Relaxed structures: Fm-3m Ag(111) on P63/mmc LaSeF(0001)

9 cells of Ag(111) on 4 of LaSeF(0001), with [1-10] along [11-20]; the film is strained by −2.9% and −2.9% in the plane and +2.5% along its normal. The learned potential PET-MAD placed the film on the substrate, for up to three pairs of terminations. DFT then relaxed up to 6 Å on each side of the interface, with the rest of the substrate held and the rest of the film rigid, and the same atoms of each slab alone.

The interface (Ag45F20La20Se20), relaxed in r2SCAN+rVV10:
105
Lattice="-8.4107 0 0 4.2054 -7.2839 0 0 0 44.8" pbc="T T F"
Se -4.077 -7.21 6.536
Se -6.18 -3.568 6.536
F -0.27 -5.011 7.822
F -2.372 -1.369 7.822
La 2.196 -6.018 8.122
La 0.093 -2.376 8.122
F -4.106 -4.803 8.46
F -6.209 -1.161 8.46
La -2.202 -6.13 8.565
La -4.305 -2.488 8.565
Se 0.065 -7.244 10.397
Se 2.031 -3.683 10.432
Se -2.038 -3.602 10.397
Se -0.072 -0.041 10.432
F -2.103 -6.07 12.465
F 2.103 -6.07 12.465
La -4.205 -4.856 12.465
La 0 -4.856 12.465
F -4.205 -2.428 12.465
F 0 -2.428 12.465
La -6.308 -1.214 12.465
La -2.103 -1.214 12.465
Se -2.103 -3.642 14.513
Se 2.103 -3.642 14.513
Se -4.205 0 14.513
Se 0 0 14.513
La -2.103 -6.07 16.561
La 2.103 -6.07 16.561
F -4.205 -4.856 16.561
F 0 -4.856 16.561
La -4.205 -2.428 16.561
La 0 -2.428 16.561
F -6.308 -1.214 16.561
F -2.103 -1.214 16.561
Se -2.103 -3.642 18.61
Se 2.103 -3.642 18.61
Se -4.205 0 18.61
Se 0 0 18.61
F -2.103 -6.07 20.658
F 2.103 -6.07 20.658
La -4.205 -4.856 20.658
La 0 -4.856 20.658
F -4.205 -2.428 20.658
F 0 -2.428 20.658
La -6.308 -1.214 20.658
La -2.103 -1.214 20.658
Se -4.159 -7.257 22.739
Se -0.03 -7.278 22.705
Se -2.117 -3.663 22.708
Se -6.295 -3.627 22.73
La 2.074 -6.082 24.735
La -4.188 -2.406 24.722
F -1.999 -1.147 24.721
La -2.072 -6.046 24.841
F 0.101 -4.782 24.797
La -0.038 -2.433 24.757
F -4.327 -4.917 24.997
F -6.427 -1.281 25.007
Se -2.139 -3.566 26.503
Se -4.142 -0.028 26.49
Ag -4.013 -7.263 28.35
Ag -5.417 -4.818 28.427
Ag -6.797 -2.433 28.417
Ag 1.667 -7.239 28.634
Ag 0.216 -4.828 28.581
Ag -4.018 -2.413 28.628
Ag -2.649 -4.89 28.726
Ag -1.133 -2.369 28.657
Ag -5.487 -0.002 28.727
Ag -2.566 -6.442 31.044
Ag 0.252 -6.433 31.016
Ag 3.058 -6.432 30.953
Ag -3.974 -4.005 31.031
Ag -1.144 -4.016 31.022
Ag 1.649 -4.011 30.952
Ag -5.362 -1.594 31.03
Ag -2.554 -1.58 31.007
Ag 0.263 -1.581 30.963
Ag -3.931 -5.642 33.404
Ag -1.128 -5.642 33.404
Ag 1.676 -5.642 33.404
Ag -5.333 -3.214 33.404
Ag -2.53 -3.214 33.404
Ag 0.274 -3.214 33.404
Ag -6.735 -0.786 33.404
Ag -3.931 -0.786 33.404
Ag -1.128 -0.786 33.404
Ag -3.931 -7.264 35.81
Ag -1.127 -7.264 35.81
Ag 1.676 -7.264 35.81
Ag -5.333 -4.836 35.81
Ag -2.529 -4.836 35.81
Ag 0.274 -4.836 35.81
Ag -6.734 -2.408 35.81
Ag -3.931 -2.408 35.81
Ag -1.127 -2.408 35.81
Ag -2.53 -6.452 38.232
Ag 0.274 -6.452 38.232
Ag 3.077 -6.452 38.232
Ag -3.932 -4.024 38.232
Ag -1.128 -4.024 38.232
Ag 1.675 -4.024 38.232
Ag -5.333 -1.596 38.232
Ag -2.53 -1.596 38.232
Ag 0.274 -1.596 38.232

The strained slab of Fm-3m Ag(111) alone (Ag45), relaxed in r2SCAN+rVV10:
45
Lattice="-8.4107 0 0 4.2054 -7.2839 0 0 0 23.04" pbc="T T F"
Ag -3.963 -7.233 6.692
Ag -1.159 -7.233 6.692
Ag 1.644 -7.233 6.692
Ag -5.364 -4.805 6.692
Ag -2.561 -4.805 6.692
Ag 0.243 -4.805 6.692
Ag -6.766 -2.377 6.692
Ag -3.963 -2.377 6.692
Ag -1.159 -2.377 6.692
Ag -2.561 -6.423 9.119
Ag 0.242 -6.423 9.119
Ag 3.046 -6.423 9.119
Ag -3.963 -3.995 9.119
Ag -1.159 -3.995 9.119
Ag 1.644 -3.995 9.119
Ag -5.365 -1.567 9.119
Ag -2.561 -1.567 9.119
Ag 0.243 -1.567 9.119
Ag -3.964 -5.612 11.521
Ag -1.16 -5.612 11.521
Ag 1.643 -5.612 11.521
Ag -5.366 -3.184 11.521
Ag -2.562 -3.184 11.521
Ag 0.242 -3.184 11.521
Ag -6.767 -0.756 11.521
Ag -3.964 -0.756 11.521
Ag -1.16 -0.756 11.521
Ag -3.963 -7.234 13.927
Ag -1.16 -7.234 13.927
Ag 1.644 -7.234 13.927
Ag -5.365 -4.806 13.927
Ag -2.562 -4.806 13.927
Ag 0.242 -4.806 13.927
Ag -6.767 -2.378 13.927
Ag -3.963 -2.378 13.927
Ag -1.16 -2.378 13.927
Ag -2.562 -6.422 16.348
Ag 0.241 -6.422 16.348
Ag 3.045 -6.422 16.348
Ag -3.964 -3.994 16.348
Ag -1.161 -3.994 16.348
Ag 1.643 -3.994 16.348
Ag -5.366 -1.566 16.348
Ag -2.562 -1.566 16.348
Ag 0.241 -1.566 16.348

The interface (Ag45F20La20Se20), relaxed in r2SCAN+rVV10:
105
Lattice="-8.4107 0 0 4.2054 -7.2839 0 0 0 48" pbc="T T F"
F -3.636 -4.532 7.192
F -5.739 -0.89 7.192
La -2.314 -6.198 8.3
La -4.417 -2.556 8.3
Se -2.137 -3.663 9.898
Se -4.24 -0.021 9.898
Se 2.102 -3.642 9.976
Se -0.001 0 9.976
F -2.073 -6.056 12.008
F 2.086 -6.084 11.971
La -4.209 -4.862 11.991
La 0.014 -4.853 11.969
F -4.175 -2.413 12.008
F -0.017 -2.442 11.971
La -6.312 -1.221 11.991
La -2.089 -1.211 11.969
Se -2.103 -3.642 14.039
Se 2.103 -3.642 14.039
Se -4.205 0 14.039
Se 0 0 14.039
La -2.103 -6.07 16.087
La 2.103 -6.07 16.087
F -4.205 -4.856 16.087
F 0 -4.856 16.087
La -4.205 -2.428 16.087
La 0 -2.428 16.087
F -6.308 -1.214 16.087
F -2.103 -1.214 16.087
Se -2.103 -3.642 18.135
Se 2.103 -3.642 18.135
Se -4.205 0 18.135
Se 0 0 18.135
F -2.103 -6.07 20.184
F 2.103 -6.07 20.184
La -4.205 -4.856 20.184
La 0 -4.856 20.184
F -4.205 -2.428 20.184
F 0 -2.428 20.184
La -6.308 -1.214 20.184
La -2.103 -1.214 20.184
Se -2.103 -3.642 22.232
Se 2.103 -3.642 22.232
Se -4.205 0 22.232
Se 0 0 22.232
La -2.086 -6.061 24.276
La 2.088 -6.079 24.28
F -4.234 -4.872 24.31
F 0.021 -4.845 24.267
La -4.188 -2.419 24.279
La -0.013 -2.438 24.281
F -6.335 -1.232 24.309
F -2.083 -1.203 24.275
Se 0.014 -7.269 26.286
Se -2.081 -3.639 26.286
Se 2.086 -3.653 26.386
Se -0.012 -0.009 26.381
La -4.017 -4.753 27.928
La -6.121 -1.106 27.93
F -4.505 -2.604 28.831
F -2.486 -6.294 28.939
Ag -1.419 -2.459 31.139
Ag -2.828 -0.02 31.135
Ag -0.017 -4.88 31.157
Ag 2.776 -4.896 31.209
Ag -4.229 -2.456 31.222
Ag 1.364 -2.454 31.208
Ag -0.037 -0.036 31.18
Ag -2.827 -4.876 31.273
Ag -5.624 -0.033 31.275
Ag -2.843 -6.502 33.644
Ag -0.028 -6.493 33.61
Ag 2.769 -6.504 33.614
Ag -4.242 -4.069 33.628
Ag -1.429 -4.068 33.608
Ag 1.366 -4.073 33.619
Ag -5.641 -1.648 33.63
Ag -2.836 -1.642 33.59
Ag -0.039 -1.642 33.614
Ag -4.213 -5.708 36.018
Ag -1.409 -5.708 36.018
Ag 1.394 -5.708 36.018
Ag -5.615 -3.28 36.018
Ag -2.811 -3.28 36.018
Ag -0.007 -3.28 36.018
Ag -7.016 -0.852 36.018
Ag -4.213 -0.852 36.018
Ag -1.409 -0.852 36.018
Ag -2.81 -4.903 38.424
Ag -0.007 -4.903 38.424
Ag 2.797 -4.903 38.424
Ag -4.212 -2.475 38.424
Ag -1.409 -2.475 38.424
Ag 1.395 -2.475 38.424
Ag -5.614 -0.047 38.424
Ag -2.811 -0.047 38.424
Ag -0.007 -0.047 38.424
Ag -2.811 -6.518 40.846
Ag -0.008 -6.518 40.846
Ag 2.796 -6.518 40.846
Ag -4.213 -4.09 40.846
Ag -1.409 -4.09 40.846
Ag 1.394 -4.09 40.846
Ag -5.615 -1.662 40.846
Ag -2.811 -1.662 40.846
Ag -0.008 -1.662 40.846
